Relaxed structures from a DFT study of 2,2,6,6-tetramethyl-3,5-heptanedione (enol) adsorbed on TiN(111), with a full layer of O in the places of the next N

They can include metastable forms and reference structures, such as a clean host or a free molecule. Learned potentials proposed many of the starting structures, and made any amorphous part.

A slab (C11H20N57O40Ti76), relaxed in r2SCAN+rVV10 with the first 76 atoms held:
204
Lattice="13.0203 0 0 -6.5102 11.2759 0 0 0 33" pbc="T T F"
O 1.713 0.198 5
O 6.853 0.791 5
O 11.992 1.385 5
O 4.112 1.978 5
O 9.251 2.572 5
O 1.371 3.165 5
O 6.51 3.759 5
O -1.371 4.352 5
O 3.769 4.946 5
O 8.909 5.539 5
O 1.028 6.133 5
O 6.168 6.726 5
O -1.713 7.319 5
O 3.426 7.913 5
O -4.454 8.506 5
O 0.685 9.1 5
O 5.825 9.693 5
O -2.056 10.287 5
O 3.084 10.88 5
Ti 3.426 0.396 5.95
Ti 8.566 0.989 5.95
Ti 0.685 1.583 5.95
Ti 5.825 2.176 5.95
Ti 10.964 2.769 5.95
Ti 3.084 3.363 5.95
Ti 8.223 3.957 5.95
Ti 0.343 4.55 5.95
Ti 5.482 5.143 5.95
Ti -2.398 5.737 5.95
Ti 2.741 6.33 5.95
Ti 7.881 6.924 5.95
Ti 0 7.517 5.95
Ti 5.14 8.111 5.95
Ti -2.741 8.704 5.95
Ti 2.398 9.298 5.95
Ti -5.482 9.891 5.95
Ti -0.343 10.485 5.95
Ti 4.797 11.078 5.95
N 0 0 7.17
N 5.14 0.594 7.17
N 10.279 1.187 7.17
N 2.398 1.78 7.17
N 7.538 2.374 7.17
N -0.343 2.967 7.17
N 4.797 3.561 7.17
N 9.937 4.154 7.17
N 2.056 4.748 7.17
N 7.195 5.341 7.17
N -0.685 5.935 7.17
N 4.454 6.528 7.17
N -3.426 7.122 7.17
N 1.713 7.715 7.17
N 6.853 8.309 7.17
N -1.028 8.902 7.17
N 4.112 9.495 7.17
N -3.769 10.089 7.17
N 1.371 10.682 7.17
Ti 1.713 0.198 8.389
Ti 6.853 0.791 8.389
Ti 11.992 1.385 8.389
Ti 4.112 1.978 8.389
Ti 9.251 2.572 8.389
Ti 1.371 3.165 8.389
Ti 6.51 3.759 8.389
Ti -1.371 4.352 8.389
Ti 3.769 4.946 8.389
Ti 8.909 5.539 8.389
Ti 1.028 6.133 8.389
Ti 6.168 6.726 8.389
Ti -1.713 7.319 8.389
Ti 3.426 7.913 8.389
Ti -4.454 8.506 8.389
Ti 0.685 9.1 8.389
Ti 5.825 9.693 8.389
Ti -2.056 10.287 8.389
Ti 3.084 10.88 8.389
N 3.428 0.393 9.605
N 8.566 0.987 9.606
N 0.686 1.583 9.608
N 5.826 2.177 9.607
N 10.966 2.77 9.609
N 3.082 3.362 9.608
N 8.222 3.955 9.605
N 0.343 4.547 9.607
N 5.484 5.142 9.606
N -2.397 5.736 9.608
N 2.741 6.33 9.607
N 7.881 6.923 9.607
N 0 7.516 9.607
N 5.139 8.109 9.605
N -2.741 8.704 9.605
N 2.399 9.299 9.605
N -5.482 9.891 9.606
N -0.343 10.485 9.606
N 4.797 11.076 9.607
Ti 0 0.002 10.816
Ti 5.141 0.596 10.813
Ti 10.28 1.186 10.81
Ti 2.403 1.774 10.809
Ti 7.542 2.37 10.814
Ti -0.342 2.967 10.817
Ti 4.794 3.562 10.815
Ti 9.93 4.153 10.809
Ti 2.053 4.749 10.814
Ti 7.198 5.339 10.812
Ti -0.681 5.929 10.815
Ti 4.457 6.524 10.813
Ti -3.426 7.122 10.812
Ti 1.714 7.719 10.807
Ti 6.851 8.307 10.808
Ti -1.03 8.901 10.81
Ti 4.113 9.491 10.815
Ti -3.769 10.087 10.813
Ti 1.369 10.679 10.817
N 1.712 0.199 12.055
N 6.853 0.79 12.056
N 11.994 1.38 12.057
N 4.113 1.976 12.054
N 9.251 2.569 12.055
N 1.366 3.167 12.063
N 6.51 3.758 12.055
N -1.364 4.352 12.06
N 3.773 4.942 12.053
N 8.91 5.535 12.055
N 1.025 6.122 12.058
N 6.167 6.724 12.055
N -1.716 7.319 12.051
N 3.427 7.914 12.052
N -4.453 8.502 12.053
N 0.688 9.099 12.053
N 5.825 9.689 12.054
N -2.054 10.283 12.054
N 3.085 10.879 12.056
Ti 3.431 0.391 13.286
Ti 8.568 0.985 13.298
Ti 0.695 1.567 13.312
Ti 5.828 2.167 13.295
Ti 10.959 2.762 13.282
Ti 3.094 3.357 13.29
Ti 8.226 3.952 13.302
Ti 5.483 5.139 13.305
Ti -2.402 5.73 13.295
Ti 2.748 6.332 13.266
Ti 7.882 6.92 13.288
Ti 0.009 7.524 13.273
Ti 5.146 8.106 13.301
Ti -2.734 8.699 13.309
Ti 2.402 9.291 13.306
Ti -5.478 9.881 13.287
Ti -0.34 10.482 13.294
Ti 4.799 11.077 13.299
Ti 0.348 4.553 13.371
O 5.139 0.591 14.227
O 10.279 1.181 14.224
O 2.402 1.781 14.219
O 7.539 2.372 14.225
O -0.345 2.962 14.214
O 4.8 3.56 14.227
O 9.935 4.152 14.221
O 2.059 4.745 14.225
O 7.195 5.337 14.224
O -0.689 5.939 14.211
O 4.458 6.525 14.223
O -3.425 7.121 14.223
O 1.716 7.714 14.218
O 6.853 8.305 14.225
O -1.03 8.899 14.224
O 4.112 9.491 14.225
O -3.766 10.079 14.215
O 1.373 10.678 14.225
O 6.511 11.267 14.223
H 0.419 7.003 16.332
H 2.914 6.392 16.389
H 3.489 0.628 16.508
H -4.63 11.166 16.45
H 0.247 2.936 16.613
O 0.216 4.447 16.716
O 0.612 2.011 16.868
C 2.718 0.133 17.102
C 0.431 7.037 17.42
C 1.153 4.645 17.524
C 2.865 6.444 17.477
H -3.375 10.477 17.492
C 1.603 2.261 17.701
H 0.672 8.055 17.733
H -0.573 6.79 17.767
H 3.101 7.469 17.776
H 3.636 5.785 17.882
C 1.928 3.555 18.032
C 1.465 6.068 17.986
C 2.264 1.024 18.265
H 0.35 0.005 18.471
H 4.224 1.913 18.596
H 2.739 3.742 18.716
C 1.204 0.276 19.091
C 3.461 1.361 19.149
H 3.913 0.435 19.508
C 1.439 6.131 19.52
H -4.868 10.64 19.502
H 1.619 7.159 19.841
H 0.849 0.891 19.921
H 0.467 5.819 19.908
H 3.169 1.949 20.021
H 2.205 5.5 19.971

A slab (C11H20N57O40Ti76), relaxed in rev-vdW-DF2 with the first 76 atoms held:
204
Lattice="13.0385 0 0 -6.5193 11.2917 0 0 0 33.0462" pbc="T T F"
O 1.715 0.198 5.007
O 6.863 0.792 5.007
O 12.009 1.387 5.007
O 4.118 1.981 5.007
O 9.264 2.576 5.007
O 1.373 3.169 5.007
O 6.519 3.764 5.007
O -1.373 4.358 5.007
O 3.774 4.953 5.007
O 8.921 5.547 5.007
O 1.029 6.142 5.007
O 6.177 6.735 5.007
O -1.715 7.329 5.007
O 3.431 7.924 5.007
O -4.46 8.518 5.007
O 0.686 9.113 5.007
O 5.833 9.707 5.007
O -2.059 10.301 5.007
O 3.088 10.895 5.007
Ti 3.431 0.397 5.958
Ti 8.578 0.99 5.958
Ti 0.686 1.585 5.958
Ti 5.833 2.179 5.958
Ti 10.979 2.773 5.958
Ti 3.088 3.368 5.958
Ti 8.234 3.962 5.958
Ti 0.344 4.556 5.958
Ti 5.49 5.15 5.958
Ti -2.401 5.745 5.958
Ti 2.745 6.339 5.958
Ti 7.892 6.934 5.958
Ti 0 7.527 5.958
Ti 5.147 8.122 5.958
Ti -2.745 8.716 5.958
Ti 2.401 9.311 5.958
Ti -5.49 9.905 5.958
Ti -0.344 10.5 5.958
Ti 4.804 11.094 5.958
N 0 0 7.18
N 5.147 0.595 7.18
N 10.293 1.189 7.18
N 2.401 1.782 7.18
N 7.549 2.377 7.18
N -0.344 2.971 7.18
N 4.804 3.566 7.18
N 9.951 4.16 7.18
N 2.059 4.755 7.18
N 7.205 5.348 7.18
N -0.686 5.943 7.18
N 4.46 6.537 7.18
N -3.431 7.132 7.18
N 1.715 7.726 7.18
N 6.863 8.321 7.18
N -1.029 8.915 7.18
N 4.118 9.508 7.18
N -3.774 10.103 7.18
N 1.373 10.697 7.18
Ti 1.715 0.198 8.401
Ti 6.863 0.792 8.401
Ti 12.009 1.387 8.401
Ti 4.118 1.981 8.401
Ti 9.264 2.576 8.401
Ti 1.373 3.169 8.401
Ti 6.519 3.764 8.401
Ti -1.373 4.358 8.401
Ti 3.774 4.953 8.401
Ti 8.921 5.547 8.401
Ti 1.029 6.142 8.401
Ti 6.177 6.735 8.401
Ti -1.715 7.329 8.401
Ti 3.431 7.924 8.401
Ti -4.46 8.518 8.401
Ti 0.686 9.113 8.401
Ti 5.833 9.707 8.401
Ti -2.059 10.301 8.401
Ti 3.088 10.895 8.401
N 3.44 0.396 9.623
N 8.574 0.983 9.627
N 0.69 1.584 9.623
N 5.834 2.169 9.623
N 10.975 2.768 9.624
N 3.088 3.365 9.62
N 8.242 3.977 9.611
N 0.342 4.56 9.623
N 5.489 5.145 9.625
N -2.401 5.745 9.62
N 2.756 6.325 9.611
N 7.899 6.933 9.623
N -0.004 7.535 9.624
N 5.143 8.128 9.625
N -2.736 8.723 9.621
N 2.394 9.316 9.624
N -5.507 9.901 9.609
N -0.343 10.498 9.622
N 4.802 11.094 9.62
Ti 10.281 1.176 10.848
Ti 2.414 1.776 10.842
Ti 7.564 2.413 10.801
Ti -0.345 2.972 10.811
Ti 4.809 3.542 10.833
Ti 9.955 4.166 10.832
Ti 2.065 4.747 10.835
Ti 7.203 5.352 10.833
Ti -0.689 5.956 10.84
Ti 4.468 6.539 10.828
Ti -3.41 7.151 10.836
Ti 1.74 7.693 10.796
Ti 6.862 8.312 10.83
Ti 4.091 9.518 10.84
Ti -3.813 10.101 10.8
Ti 6.512 11.29 10.831
Ti 5.173 0.562 10.884
Ti -1.015 8.951 10.885
Ti 1.333 10.692 10.887
N 6.884 0.834 12.036
N 0.717 9.073 12.031
N -2.106 10.295 12.031
N 1.714 0.189 12.061
N 12.005 1.386 12.073
N 4.116 1.984 12.069
N 9.257 2.581 12.072
N 1.374 3.168 12.071
N 6.53 3.763 12.069
N -1.37 4.356 12.074
N 3.778 4.945 12.074
N 8.924 5.551 12.075
N 1.04 6.14 12.063
N 6.176 6.735 12.077
N -1.717 7.326 12.065
N 3.428 7.914 12.069
N -4.465 8.521 12.065
N 5.824 9.706 12.073
N 3.091 10.893 12.074
Ti 3.447 0.36 13.228
Ti 8.541 0.979 13.24
Ti 5.858 2.152 13.228
Ti 0.019 7.549 13.216
Ti -2.737 8.748 13.226
Ti 2.368 9.307 13.237
Ti 0.692 1.583 13.291
Ti 10.981 2.764 13.319
Ti 0.336 4.554 13.314
Ti 5.486 5.141 13.311
Ti -2.39 5.771 13.337
Ti 2.727 6.36 13.342
Ti 7.906 6.93 13.323
Ti 5.153 8.127 13.319
Ti -5.454 9.913 13.315
Ti 3.109 3.337 13.36
Ti 8.228 3.925 13.352
Ti 4.778 11.085 13.361
O 2.397 1.781 14.246
O -0.683 5.941 14.25
O 10.299 1.189 14.254
O 7.544 2.37 14.271
O -0.342 2.969 14.258
O 4.803 3.564 14.253
O 9.951 4.165 14.255
O 2.065 4.75 14.253
O 7.21 5.347 14.256
O 4.457 6.535 14.255
O -3.429 7.132 14.258
O 1.71 7.724 14.264
O 6.865 8.322 14.257
O 4.121 9.503 14.256
O -3.769 10.103 14.279
O 6.515 11.284 14.255
O 5.14 0.605 14.387
O -1.029 8.898 14.387
O 1.388 10.693 14.424
Ti -0.352 10.489 14.916
H 0.932 0.942 16.43
H -1.349 7.056 16.399
H 0.904 8.319 16.356
H 7.387 9.619 16.438
H 4.425 0.429 16.747
O -0.789 10.488 16.823
O 3.479 0.594 17.007
C 0.909 0.911 17.526
C -1.262 7.066 17.493
C 0.864 8.41 17.451
C -1.377 9.562 17.548
C 7.328 9.687 17.531
C -3.507 10.833 17.634
H 1.383 9.333 17.749
H -0.142 0.933 17.845
H -0.656 6.197 17.791
H 1.431 7.555 17.847
H 6.267 9.776 17.809
H 1.408 1.814 17.904
H -2.267 6.945 17.922
C -2.71 9.718 17.925
C -0.567 8.353 17.993
H 7.712 8.747 17.955
C -4.954 10.924 18.064
H -3.172 8.915 18.492
C -0.523 8.356 19.539
C -4.991 10.933 19.61
H 0.066 7.492 19.878
H -0.045 9.27 19.921
H -6.04 11.007 19.934
H 2.076 0.504 20.015
H -1.526 8.279 19.98
H -4.565 10.015 20.039

A slab (C11H20N57O40Ti76), relaxed in vdW-DF2 with the first 76 atoms held:
204
Lattice="13.3432 0 0 -6.6716 11.5556 0 0 0 33.8184" pbc="T T F"
O 1.756 0.203 5.124
O 7.023 0.811 5.124
O 12.289 1.419 5.124
O 4.214 2.027 5.124
O 9.48 2.636 5.124
O 1.405 3.243 5.124
O 6.671 3.852 5.124
O -1.405 4.46 5.124
O 3.862 5.069 5.124
O 9.13 5.676 5.124
O 1.054 6.285 5.124
O 6.321 6.893 5.124
O -1.756 7.5 5.124
O 3.511 8.109 5.124
O -4.564 8.717 5.124
O 0.702 9.326 5.124
O 5.97 9.933 5.124
O -2.107 10.542 5.124
O 3.16 11.15 5.124
Ti 3.511 0.406 6.098
Ti 8.778 1.014 6.098
Ti 0.702 1.622 6.098
Ti 5.97 2.23 6.098
Ti 11.236 2.838 6.098
Ti 3.16 3.446 6.098
Ti 8.427 4.055 6.098
Ti 0.351 4.663 6.098
Ti 5.618 5.271 6.098
Ti -2.457 5.879 6.098
Ti 2.809 6.487 6.098
Ti 8.076 7.096 6.098
Ti 0 7.703 6.098
Ti 5.267 8.312 6.098
Ti -2.809 8.92 6.098
Ti 2.458 9.529 6.098
Ti -5.618 10.136 6.098
Ti -0.352 10.745 6.098
Ti 4.916 11.353 6.098
N 0 0 7.348
N 5.268 0.609 7.348
N 10.534 1.216 7.348
N 2.458 1.824 7.348
N 7.725 2.433 7.348
N -0.352 3.041 7.348
N 4.916 3.649 7.348
N 10.183 4.257 7.348
N 2.107 4.866 7.348
N 7.373 5.473 7.348
N -0.702 6.082 7.348
N 4.564 6.69 7.348
N -3.511 7.299 7.348
N 1.756 7.906 7.348
N 7.023 8.515 7.348
N -1.054 9.123 7.348
N 4.214 9.73 7.348
N -3.862 10.339 7.348
N 1.405 10.947 7.348
Ti 1.756 0.203 8.597
Ti 7.023 0.811 8.597
Ti 12.289 1.419 8.597
Ti 4.214 2.027 8.597
Ti 9.48 2.636 8.597
Ti 1.405 3.243 8.597
Ti 6.671 3.852 8.597
Ti -1.405 4.46 8.597
Ti 3.862 5.069 8.597
Ti 9.13 5.676 8.597
Ti 1.054 6.285 8.597
Ti 6.321 6.893 8.597
Ti -1.756 7.5 8.597
Ti 3.511 8.109 8.597
Ti -4.564 8.717 8.597
Ti 0.702 9.326 8.597
Ti 5.97 9.933 8.597
Ti -2.107 10.542 8.597
Ti 3.16 11.15 8.597
N 3.52 0.407 9.847
N 0.707 1.62 9.85
N 5.971 2.22 9.848
N 3.16 3.443 9.845
N 8.435 4.073 9.836
N 0.352 4.67 9.849
N -2.458 5.88 9.845
N 2.821 6.471 9.836
N 8.085 7.097 9.849
N -0.004 7.71 9.848
N -2.801 8.928 9.845
N 2.45 9.533 9.849
N -5.639 10.132 9.835
N -0.351 10.744 9.844
N 4.913 11.354 9.844
N 8.776 1.007 9.852
N 11.229 2.833 9.851
N 5.617 5.263 9.851
N 5.26 8.319 9.851
Ti -0.355 3.046 11.044
Ti 1.785 7.866 11.043
Ti -3.913 10.341 11.047
Ti 5.304 0.564 11.149
Ti 10.521 1.199 11.106
Ti 2.474 1.818 11.103
Ti 7.746 2.48 11.052
Ti 4.919 3.613 11.083
Ti 10.189 4.271 11.088
Ti 2.12 4.854 11.095
Ti 7.368 5.483 11.09
Ti -0.709 6.098 11.097
Ti 4.574 6.694 11.081
Ti -3.481 7.327 11.087
Ti 7.018 8.498 11.083
Ti 4.178 9.749 11.094
Ti 6.655 11.554 11.088
Ti -1.034 9.174 11.152
Ti 1.347 10.941 11.153
N 1.754 0.189 12.342
N 7.051 0.868 12.302
N 12.285 1.421 12.35
N 1.403 3.242 12.348
N 3.869 5.056 12.35
N 9.137 5.688 12.35
N 1.068 6.289 12.345
N -1.758 7.497 12.348
N 3.503 8.096 12.349
N -4.57 8.725 12.345
N 0.744 9.272 12.296
N 5.954 9.935 12.349
N -2.174 10.536 12.297
N 4.21 2.033 12.354
N 9.468 2.645 12.353
N 6.688 3.848 12.35
N -1.399 4.459 12.351
N 6.321 6.894 12.355
N 3.166 11.149 12.359
Ti 3.544 0.368 13.532
Ti 8.732 0.985 13.54
Ti 5.989 2.188 13.53
Ti 0.01 7.74 13.518
Ti -2.787 8.957 13.532
Ti 2.411 9.535 13.538
Ti 0.707 1.628 13.592
Ti 11.244 2.826 13.62
Ti 0.331 4.656 13.622
Ti 5.614 5.268 13.6
Ti 8.084 7.09 13.635
Ti 5.283 8.308 13.62
Ti -5.561 10.148 13.649
Ti 3.192 3.414 13.727
Ti 8.412 3.998 13.712
Ti -2.451 5.915 13.685
Ti 2.781 6.527 13.699
Ti 4.887 11.334 13.735
O 10.548 1.212 14.562
O 2.453 1.833 14.558
O 7.724 2.429 14.589
O -0.351 3.042 14.565
O 4.909 3.648 14.566
O 10.179 4.268 14.562
O 2.118 4.862 14.561
O 7.388 5.466 14.562
O -0.706 6.078 14.558
O 4.55 6.688 14.562
O -3.509 7.296 14.569
O 1.75 7.902 14.583
O 7.028 8.523 14.563
O 4.222 9.73 14.569
O -3.86 10.341 14.593
O 6.661 11.545 14.565
O 5.276 0.6 14.71
O -1.04 9.136 14.702
O 1.397 10.941 14.74
Ti -0.358 10.738 15.287
H 0.995 0.795 16.825
H -1.239 7.267 16.796
H 1.002 8.574 16.838
H 7.712 9.713 16.828
H 4.514 0.45 17.161
O -0.767 10.7 17.222
O 3.569 0.55 17.418
C 0.966 0.762 17.912
C -1.192 7.263 17.884
C 0.934 8.648 17.924
C 7.628 9.779 17.912
C -1.351 9.781 17.973
C -3.529 11.015 18.048
H -0.081 0.741 18.223
H -0.592 6.404 18.192
H 1.424 9.57 18.245
H 6.568 9.834 18.169
H 1.421 1.677 18.294
H -2.204 7.128 18.273
H 1.496 7.804 18.328
H 8.034 8.861 18.342
C -2.693 9.931 18.347
C -0.527 8.567 18.431
C -4.998 11.053 18.461
H -3.136 9.128 18.915
C -0.519 8.536 19.992
C -5.066 11.06 20.022
H 0.075 7.683 20.326
H -6.114 11.095 20.328
H 2.112 0.381 20.432
H -1.524 8.43 20.404
H -0.073 9.445 20.4
H -4.615 10.165 20.454
